Relaxed surfaces of Co3B3GdBaF (P4/nmm)

Miller indices refer to the conventional cell with roughly a = 3.6 Å, c = 18.8 Å. A slab's termination, or an adsorbate's site, needn't be the most stable one. Unless it was free, the lattice is the bulk crystal's, which may come from another functional.

A (001) slab (12 B, 4 Ba, 12 Co, 4 F and 4 Gd atoms, net moment 28.5 μB), relaxed in r2SCAN with the first 20 atoms held:
36
Lattice="5.0678 0 0 0 5.0678 0 0 0 34.8244" pbc="T T F"
B 3.801 0 13.838
B 1.267 2.534 13.838
Co 0 1.267 14.585
Co 2.534 1.267 14.585
Co 0 3.801 14.585
Co 2.534 3.801 14.585
B 1.267 0 15.434
B 3.801 2.534 15.434
Gd 3.801 0 16.93
Gd 1.267 2.534 16.93
B 1.267 0 18.438
B 3.801 2.534 18.438
Co 0 1.267 19.306
Co 2.534 1.267 19.306
Co 0 3.801 19.306
Co 2.534 3.801 19.306
B 3.801 0 20.174
B 1.267 2.534 20.174
Gd 1.267 0 21.682
Gd 3.801 2.534 21.682
Ba 3.801 0 8.203
F 1.267 0 8.827
F 3.801 2.534 8.827
F 3.801 0 10.717
F 1.267 2.534 10.873
Ba 1.267 0 11.629
Ba 3.801 2.534 11.629
B 3.801 0 23.151
B 1.267 2.534 23.207
Co 2.545 1.256 24.022
Co 5.057 1.256 24.022
Co 2.545 3.812 24.022
Co 5.057 3.812 24.022
B 1.267 0 24.773
B 3.801 2.534 24.773
Ba 1.267 2.534 26.653

A (103) slab (24 B, 8 Ba, 24 Co, 8 F and 8 Gd atoms, net moment 54.3 μB), relaxed in r2SCAN:
72
Lattice="3.5835 0 0 0 21.8518 0 0 0 28.2445" pbc="T T F"
Co 0.896 11.132 7.965
F 2.688 4.364 8.235
B 2.688 11.741 8.305
Gd 2.688 19.246 8.587
B 0.896 9.561 9.01
Co 2.688 16.374 8.95
Ba 0.896 2.805 9.099
Ba 2.688 6.965 9.341
B 0.896 17.103 9.304
Co 2.688 10.214 9.41
Co 0.896 21.166 9.711
B 2.688 21.729 9.683
B 2.688 14.712 9.958
Co 0.896 15.37 10.339
F 0.896 5.116 10.481
Gd 0.896 12.399 10.465
B 0.896 19.518 10.756
Co 0.896 9.392 10.939
F 2.688 2.708 11.145
Co 2.688 20.254 11.148
B 2.688 10.143 11.367
Gd 2.688 17.357 11.532
Co 2.688 14.404 11.86
B 0.896 7.827 12.048
B 0.896 15.129 12.292
Ba 0.896 0.937 12.403
Co 2.688 8.473 12.437
Ba 2.688 5.074 12.558
Co 0.896 19.4 12.728
B 2.688 12.728 12.907
B 2.688 20.039 13.071
Co 0.896 13.477 13.357
Gd 0.896 10.535 13.635
F 0.896 3.305 13.702
B 0.896 17.784 13.857
Co 0.896 7.561 13.971
Co 2.688 18.513 14.273
B 2.688 8.29 14.388
F 2.688 0.917 14.542
Gd 2.688 15.539 14.609
Co 2.688 12.597 14.887
B 0.896 6.035 15.173
B 0.896 13.345 15.338
Co 2.688 6.674 15.516
Ba 0.896 21 15.686
Ba 2.688 3.285 15.841
Co 0.896 17.601 15.808
B 2.688 10.945 15.953
B 2.688 18.247 16.197
Co 0.896 11.67 16.385
Gd 0.896 8.717 16.712
B 0.896 15.931 16.877
F 0.896 1.514 17.1
Co 0.896 5.82 17.097
Co 2.688 16.682 17.306
B 2.688 6.556 17.488
Gd 2.688 13.675 17.78
F 2.688 20.958 17.764
Co 2.688 10.704 17.906
B 0.896 11.362 18.287
Co 2.688 4.908 18.534
B 0.896 4.345 18.561
Co 0.896 15.86 18.834
B 2.688 8.971 18.941
Ba 0.896 19.109 18.903
Ba 2.688 1.417 19.145
B 2.688 16.513 19.235
Co 0.896 9.7 19.294
Gd 0.896 6.828 19.658
B 0.896 14.333 19.94
F 0.896 21.71 20.009
Co 2.688 14.941 20.28

A (110) slab (30 B, 10 Ba, 30 Co, 10 F and 10 Gd atoms, net moment 57.2 μB), relaxed in r2SCAN:
90
Lattice="5.0678 0 0 0 19.0244 0 0 0 28.4695" pbc="T T F"
Co 1.651 4.49 8.168
Co 4.367 14.5 8.201
Co 1.205 0.02 8.265
Ba 2.589 7.548 8.779
Ba 0.09 11.409 8.785
F 0.078 8.63 8.998
F 2.625 10.38 8.998
Gd 4.868 2.311 9.101
B 0.006 5.156 9.064
B 2.671 13.88 9.056
Gd 2.59 16.729 9.108
B 2.356 1.363 9.433
B 0.07 15.881 9.447
B 0.073 17.666 9.423
B 2.389 3.153 9.462
Co 3.68 4.579 10.314
Co 1.27 14.447 10.31
Co 3.753 0.005 10.365
Co 1.219 0.006 10.514
Co 1.179 4.572 10.459
Co 3.833 14.457 10.455
Ba 5.056 7.639 11.524
F 2.532 8.595 11.509
F 0.027 10.439 11.487
Ba 2.566 11.396 11.525
B 2.451 5.45 11.612
B 0.033 13.583 11.613
B 4.992 0.848 11.698
B 4.95 3.882 11.725
B 2.526 15.147 11.724
B 2.511 18.179 11.697
Gd 2.462 2.343 11.888
Gd 5.052 16.683 11.882
Co 3.706 4.796 12.945
Co 1.278 14.237 12.947
Co 1.217 0.002 12.989
Co 3.752 0.002 12.98
Co 1.176 4.791 12.959
Co 3.814 14.235 12.959
B 2.48 0.866 14.235
Gd 4.991 2.421 14.235
B 2.443 3.976 14.235
B 4.982 5.512 14.235
Ba 2.506 7.658 14.235
F 5.048 8.641 14.235
F 2.545 10.392 14.235
Ba 0.02 11.376 14.235
B 2.55 13.513 14.235
B 0.006 15.055 14.235
Gd 2.523 16.613 14.235
B 5.021 18.165 14.235
Co 1.217 0.002 15.48
Co 3.752 0.002 15.49
Co 1.176 4.791 15.51
Co 3.706 4.796 15.524
Co 1.278 14.237 15.523
Co 3.814 14.235 15.51
Gd 2.462 2.343 16.581
Gd 5.052 16.683 16.588
B 4.95 3.882 16.744
B 2.526 15.147 16.745
B 4.992 0.848 16.772
B 2.511 18.179 16.772
B 2.451 5.45 16.858
Ba 5.056 7.639 16.946
Ba 2.566 11.396 16.945
B 0.033 13.583 16.856
F 2.532 8.595 16.96
F 0.027 10.439 16.982
Co 1.219 0.006 17.955
Co 1.179 4.572 18.011
Co 3.833 14.457 18.015
Co 3.753 0.005 18.105
Co 3.68 4.579 18.155
Co 1.27 14.447 18.16
B 2.356 1.363 19.036
B 2.389 3.153 19.008
B 0.07 15.881 19.022
B 0.073 17.666 19.047
Gd 4.868 2.311 19.369
B 0.006 5.156 19.405
B 2.671 13.88 19.414
Gd 2.59 16.729 19.361
F 0.078 8.63 19.471
F 2.625 10.38 19.471
Ba 2.589 7.548 19.69
Ba 0.09 11.409 19.684
Co 1.205 0.02 20.204
Co 1.651 4.49 20.302
Co 4.367 14.5 20.269

A (111) slab (30 B, 10 Ba, 30 Co, 10 F and 10 Gd atoms, net moment 66.2 μB), relaxed in r2SCAN:
90
Lattice="5.0678 0 0 2.5339 19.1924 0 0 0 28.1294" pbc="T T F"
Gd 2.533 2.293 8.079
B 5.064 1.418 8.347
Co 3.799 14.298 8.318
Co 6.328 14.296 8.32
Ba 5.067 7.38 8.484
B 5.068 3.118 8.65
B 2.534 5.164 8.696
Ba 2.532 11.335 8.673
F 2.533 8.464 8.794
F 5.067 10.118 8.901
Co 1.223 0.024 9.169
Co 3.847 0.026 9.163
B 5.064 13.426 9.448
Co 1.259 4.289 9.693
Co 3.81 4.289 9.692
B 2.531 14.769 9.705
Gd 5.067 16.405 9.721
B 2.533 18.046 10.159
B 2.54 0.487 10.514
Gd 5.071 1.863 10.917
B 2.536 3.379 10.921
Co 3.797 13.841 10.864
Co 6.332 13.841 10.863
B 5.069 4.962 11.035
F 5.068 8.046 11.14
Ba 2.534 7.15 11.21
Ba 5.066 10.744 11.517
F 2.532 9.807 11.62
Co 3.809 18.533 11.574
Co 6.329 18.531 11.573
B 2.532 12.904 11.98
Co 1.264 4.11 12.249
B 5.065 14.503 12.225
Co 3.808 4.11 12.25
Gd 2.531 16.013 12.435
B 5.069 17.485 12.683
B 2.534 19.177 12.956
Gd 2.537 1.564 13.232
Co 3.804 13.441 13.348
Co 6.327 13.44 13.348
B 5.071 3.126 13.426
B 2.536 4.63 13.616
Ba 5.068 6.755 13.87
F 2.535 7.721 14.052
F 5.067 9.464 14.077
Co 3.814 18.189 14.065
Co 6.322 18.189 14.064
Ba 2.533 10.43 14.26
B 5.065 12.556 14.513
B 2.531 14.059 14.704
Co 1.275 3.745 14.782
Co 3.798 3.744 14.781
Gd 5.065 15.621 14.898
B 2.534 17.2 15.174
B 5.067 18.893 15.447
Gd 5.071 1.172 15.695
B 2.537 2.682 15.905
Co 3.793 13.075 15.879
Co 6.338 13.075 15.88
B 5.07 4.282 16.149
F 5.069 7.378 16.509
Ba 2.535 6.441 16.613
Co 3.807 17.846 16.556
Co 6.327 17.844 16.555
Ba 5.068 10.035 16.919
F 2.534 9.14 16.989
B 2.532 12.223 17.094
B 5.066 13.806 17.209
Gd 2.531 15.323 17.212
Co 1.27 3.344 17.266
Co 3.804 3.344 17.266
B 5.062 16.698 17.616
B 2.535 18.331 17.971
Gd 2.534 0.78 18.409
B 5.071 2.416 18.425
Co 3.791 12.896 18.437
Co 6.343 12.896 18.436
B 2.538 3.759 18.682
Co 3.754 17.159 18.966
Co 6.379 17.161 18.96
F 2.535 7.067 19.229
F 5.069 8.721 19.336
B 5.067 12.021 19.433
Ba 5.07 5.85 19.456
B 2.534 14.067 19.479
Ba 2.534 9.806 19.645
Co 1.273 2.889 19.809
Co 3.802 2.887 19.812
B 2.538 15.767 19.783
Gd 5.069 14.892 20.051

A (113) slab (30 B, 10 Ba, 30 Co, 10 F and 10 Gd atoms, net moment 66.9 μB), relaxed in r2SCAN:
90
Lattice="5.0678 0 0 2.5339 20.4869 0 0 0 28.2132" pbc="T T F"
B 5.068 3.627 8.228
Ba 2.534 5.86 8.391
Co 1.255 2.516 8.991
Co 3.813 2.516 8.991
F 5.068 6.797 9.014
B 2.534 19.09 9.01
Gd 5.068 20.332 9.11
F 2.534 8.463 9.353
Ba 5.068 9.807 9.381
Gd 5.068 15.27 9.414
B 2.534 14.335 9.571
Co 3.735 17.775 9.583
Co 6.4 17.775 9.583
B 5.068 1.181 9.799
Co 3.741 12.847 10.011
Co 6.395 12.847 10.011
B 2.534 16.166 10.159
B 2.534 2.698 10.405
B 2.534 11.498 10.656
Ba 5.068 4.875 11.018
B 5.068 18.046 10.963
F 2.534 5.763 11.076
Co 1.261 1.573 11.32
Co 3.806 1.573 11.32
B 5.068 12.785 11.389
Gd 2.534 19.437 11.637
Co 3.793 16.726 11.763
Co 6.342 16.726 11.763
Ba 2.534 8.319 12.035
F 5.068 7.33 12.068
Gd 2.534 14.13 12.134
B 2.534 0.353 12.203
Co 3.804 11.453 12.152
Co 6.331 11.453 12.152
B 5.068 15.537 12.621
B 5.068 1.776 12.763
B 5.068 10.297 13.035
B 2.534 17.043 13.232
Ba 2.534 3.795 13.52
Co 1.267 0.663 13.712
Co 3.801 0.663 13.712
B 2.534 11.669 13.652
F 5.068 4.677 13.919
Gd 5.068 18.47 13.86
Co 3.806 15.786 14.107
Co 6.33 15.786 14.107
F 2.534 6.408 14.294
Gd 5.068 13.102 14.354
Co 3.801 10.422 14.502
Co 6.335 10.422 14.502
B 2.534 19.903 14.561
Ba 5.068 7.29 14.693
B 2.534 14.529 14.981
B 2.534 0.787 15.178
B 2.534 9.308 15.45
B 5.068 16.034 15.592
B 5.068 10.732 16.01
F 2.534 3.755 16.145
Gd 2.534 17.441 16.079
Co 3.804 20.119 16.061
Co 6.331 20.119 16.061
Ba 5.068 2.766 16.178
Co 3.793 14.846 16.45
Co 6.342 14.846 16.45
Gd 2.534 12.135 16.577
B 5.068 18.787 16.824
Co 1.272 9.512 16.893
Co 3.795 9.512 16.893
F 5.068 5.322 17.137
Ba 2.534 6.209 17.195
B 5.068 13.526 17.251
B 2.534 20.074 17.557
B 5.068 8.387 17.808
B 2.534 15.406 18.055
Co 3.741 18.725 18.202
Co 6.395 18.725 18.202
B 2.534 9.904 18.414
Co 3.735 13.797 18.63
Co 6.4 13.797 18.63
B 2.534 17.237 18.642
Ba 2.534 1.278 18.832
Gd 5.068 16.302 18.799
F 5.068 2.622 18.86
Gd 5.068 11.24 19.103
F 2.534 4.288 19.199
Co 1.279 8.568 19.223
Co 3.789 8.568 19.223
B 2.534 12.482 19.203
Ba 5.068 5.225 19.823
B 2.534 7.458 19.985

A (112) slab (30 B, 10 Ba, 30 Co, 10 F and 10 Gd atoms, net moment 63.9 μB), relaxed in r2SCAN with the first 32 atoms held:
90
Lattice="5.0678 0 0 0 19.6878 0 0 0 28.4091" pbc="T T F"
F 0 8.4 11.979
B 2.534 18.244 11.979
Ba 2.534 9.391 12.243
Gd 0 0.013 12.368
B 2.534 1.458 12.753
B 0 11.469 12.797
Co 1.267 17.079 12.98
Co 3.801 17.079 12.98
B 0 3.001 13.164
B 2.534 13.012 13.208
Gd 0 14.457 13.593
Ba 2.534 5.079 13.717
F 0 6.07 13.981
B 2.534 15.914 13.981
Co 1.267 1.953 14.195
Co 3.801 1.953 14.195
Co 1.267 11.865 14.214
Co 3.801 11.865 14.214
F 2.534 7.747 14.428
B 0 17.592 14.428
Ba 0 8.739 14.692
Gd 2.534 19.049 14.816
B 0 0.806 15.201
B 2.534 10.817 15.246
Co 1.267 16.427 15.429
Co 3.801 16.427 15.429
B 2.534 2.349 15.612
B 0 12.36 15.657
Gd 2.534 13.804 16.041
Ba 0 4.427 16.166
F 2.534 5.418 16.43
B 0 15.262 16.43
B 0 13.049 8.115
Co 1.332 18.22 8.156
Co 3.736 18.22 8.156
Gd 0 15.862 8.518
Ba 2.534 6.627 8.562
B 2.534 14.938 8.815
F 0 7.371 8.877
B 2.534 16.764 9.066
Co 1.27 3.371 9.283
Co 3.798 3.371 9.283
Co 1.293 13.45 9.336
Co 3.775 13.45 9.336
Ba 0 10.249 9.41
F 2.534 9.06 9.489
B 0 18.709 9.505
Gd 2.534 0.697 9.728
B 0 2.302 10.311
B 2.534 12.255 10.292
Co 1.284 17.671 10.552
Co 3.784 17.671 10.552
B 2.534 3.623 10.68
B 0 13.699 10.807
Ba 0 5.746 11.145
F 2.534 6.704 11.306
Gd 2.534 15.141 11.334
B 0 16.582 11.554
Co 1.273 12.515 11.743
Co 3.795 12.515 11.743
Co 1.268 2.616 11.76
Co 3.8 2.616 11.76
Co 1.264 1.305 16.668
Co 3.804 1.305 16.668
Co 1.27 11.217 16.656
Co 3.798 11.217 16.656
B 2.534 16.998 16.852
Gd 0 18.435 17.011
F 0 7.127 17.113
Ba 2.534 8.091 17.26
B 2.534 0.065 17.581
B 0 10.225 17.748
Co 1.246 15.854 17.893
Co 3.822 15.854 17.893
B 0 1.533 18.123
B 2.534 11.605 18.106
Gd 0 13.168 18.54
B 2.534 14.727 18.623
F 0 4.747 18.932
Ba 2.534 3.524 19.01
Co 1.248 0.336 19.066
Co 3.82 0.336 19.066
Co 1.262 10.525 19.144
Co 3.806 10.525 19.144
B 0 16.863 19.112
F 2.534 6.473 19.527
B 0 18.527 19.587
Ba 0 7.198 19.826
Gd 2.534 17.564 19.778
B 2.534 0.68 20.304

A (102) slab (24 B, 8 Ba, 24 Co, 8 F and 8 Gd atoms, net moment 58.7 μB), relaxed in r2SCAN:
72
Lattice="3.5835 0 0 0 20.3296 0 0 0 28.1607" pbc="T T F"
F 2.688 8.508 7.942
B 0.896 13.728 8.004
B 0.896 3.381 8.085
B 2.688 18.767 8.097
Co 2.688 14.28 8.31
Co 2.688 3.99 8.354
Co 0.896 19.315 8.413
Ba 2.688 11.115 8.668
Ba 0.896 6.99 8.915
Gd 2.688 1.244 9.024
Gd 0.896 16.55 9.003
Co 0.896 13.767 9.921
Co 0.896 3.507 9.991
Co 2.688 18.794 10.02
F 0.896 9.511 10.053
B 2.688 4.193 10.224
B 2.688 14.573 10.237
B 0.896 19.6 10.324
F 2.688 7.183 11.054
B 0.896 12.363 11.243
B 0.896 2.041 11.315
B 2.688 17.271 11.278
Co 2.688 13.06 11.531
Co 2.688 2.844 11.623
Co 0.896 18.102 11.612
Ba 2.688 9.718 12.118
Gd 0.896 15.269 12.398
Gd 2.688 0.033 12.471
Ba 0.896 5.61 12.525
Co 0.896 12.398 13.189
Co 0.896 2.244 13.295
Co 2.688 17.488 13.256
F 0.896 8.14 13.516
B 2.688 13.192 13.497
B 2.688 2.929 13.551
B 0.896 18.298 13.565
F 2.688 5.873 14.645
B 0.896 11.084 14.61
B 2.688 16.044 14.596
B 0.896 0.822 14.664
Co 2.688 11.769 14.866
Co 0.896 16.855 14.904
Co 2.688 1.616 14.972
Ba 2.688 8.403 15.635
Gd 0.896 13.98 15.69
Gd 2.688 19.074 15.763
Ba 0.896 4.295 16.043
Co 0.896 11.17 16.537
Co 2.688 16.24 16.549
Co 0.896 0.953 16.63
B 2.688 11.972 16.846
B 2.688 1.65 16.918
B 0.896 17.071 16.883
F 0.896 6.83 17.107
B 2.688 14.743 17.837
B 0.896 9.82 17.937
B 0.896 19.77 17.924
F 2.688 4.502 18.108
Co 0.896 15.549 18.141
Co 2.688 0.247 18.239
Co 2.688 10.506 18.17
Gd 0.896 12.769 19.137
Ba 2.688 7.023 19.246
Gd 2.688 17.793 19.158
Ba 0.896 2.898 19.493
Co 2.688 15.028 19.748
Co 0.896 10.023 19.807
Co 0.896 20.063 19.851
B 2.688 10.632 20.076
B 0.896 15.576 20.064
B 2.688 0.285 20.157
F 0.896 5.505 20.219

A (101) slab (18 B, 6 Ba, 18 Co, 6 F and 6 Gd atoms, net moment 45.2 μB), relaxed in r2SCAN:
54
Lattice="3.5835 0 0 0 19.359 0 0 0 26.6282" pbc="T T F"
B 0.896 13.379 8.013
Co 2.688 13.84 8.329
Gd 0.896 16.095 8.463
F 2.688 8.211 8.806
Co 2.688 18.289 9.041
B 0.896 18.945 9.028
Ba 2.688 10.868 9.17
B 0.896 3.16 9.628
Co 2.688 3.819 9.787
Ba 0.896 6.862 10
Co 0.896 13.575 9.991
B 2.688 14.38 10.169
B 2.688 17.174 10.605
Co 0.896 18.018 10.718
F 0.896 9.499 10.802
Gd 2.688 1.15 10.87
Co 0.896 3.586 11.475
B 2.688 4.309 11.599
B 0.896 12.466 11.564
Co 2.688 13.178 11.724
F 2.688 7.365 12.115
Gd 0.896 15.488 12.16
Co 2.688 17.839 12.448
B 0.896 18.706 12.553
Ba 2.688 9.996 12.848
B 0.896 2.336 12.993
Co 2.688 3.186 13.173
Co 0.896 12.857 13.456
B 2.688 13.706 13.635
Ba 0.896 6.046 13.781
B 2.688 16.695 14.075
Co 0.896 17.563 14.18
Gd 2.688 0.554 14.469
F 0.896 8.678 14.513
Co 0.896 2.865 14.904
B 0.896 11.733 15.029
B 2.688 3.576 15.064
Co 2.688 12.456 15.153
F 2.688 6.544 15.827
Gd 0.896 14.892 15.758
Co 2.688 17.383 15.91
B 0.896 18.227 16.023
B 0.896 1.663 16.459
Co 2.688 2.467 16.637
Ba 2.688 9.181 16.629
Co 0.896 12.224 16.841
B 2.688 12.882 17
Ba 0.896 5.175 17.458
B 2.688 16.456 17.6
Co 0.896 17.112 17.587
F 0.896 7.831 17.822
Gd 2.688 19.306 18.165
Co 0.896 2.203 18.299
B 2.688 2.663 18.615

A (100) slab (18 B, 6 Ba, 18 Co, 6 F and 6 Gd atoms, net moment 45.1 μB), relaxed in r2SCAN:
54
Lattice="3.5835 0 0 0 19.0244 0 0 0 24.7587" pbc="T T F"
Gd 0.896 2.384 7.845
Ba 0.896 11.498 7.825
B 0.896 5.113 7.853
F 0.896 8.935 7.914
B 0.896 14.922 7.943
B 0.896 18.52 7.94
Co 2.688 14.24 7.992
Co 2.688 0.139 8.064
Co 2.688 4.625 8.105
Ba 2.688 7.663 9.229
Gd 2.688 16.69 9.521
F 2.688 10.496 9.638
B 2.688 13.465 9.701
Co 0.896 14.194 9.709
Co 0.896 0.123 9.766
B 2.688 0.966 9.796
B 2.688 3.817 9.829
Co 0.896 4.636 9.776
F 0.896 8.604 11.32
B 0.896 15.15 11.428
Co 2.688 0.007 11.503
Co 2.688 4.742 11.544
B 0.896 5.456 11.523
Co 2.688 14.282 11.45
B 0.896 18.158 11.463
Gd 0.896 2.378 11.598
Ba 0.896 11.33 11.582
Ba 2.688 7.695 13.176
B 2.688 13.569 13.236
Co 0.896 14.283 13.215
Gd 2.688 16.646 13.161
B 2.688 0.866 13.296
B 2.688 3.875 13.331
Co 0.896 4.743 13.308
Co 0.896 19.017 13.255
F 2.688 10.421 13.438
B 0.896 15.207 14.93
Co 2.688 4.83 15.05
Co 2.688 14.389 14.983
B 0.896 18.059 14.962
Co 2.688 18.901 14.993
B 0.896 5.56 15.057
F 0.896 8.528 15.121
Gd 0.896 2.334 15.238
Ba 0.896 11.361 15.53
Co 0.896 14.4 16.654
Co 0.896 18.886 16.694
B 2.688 0.504 16.819
B 2.688 4.103 16.816
Co 0.896 4.784 16.767
F 2.688 10.089 16.845
Ba 2.688 7.527 16.934
B 2.688 13.912 16.906
Gd 2.688 16.64 16.914
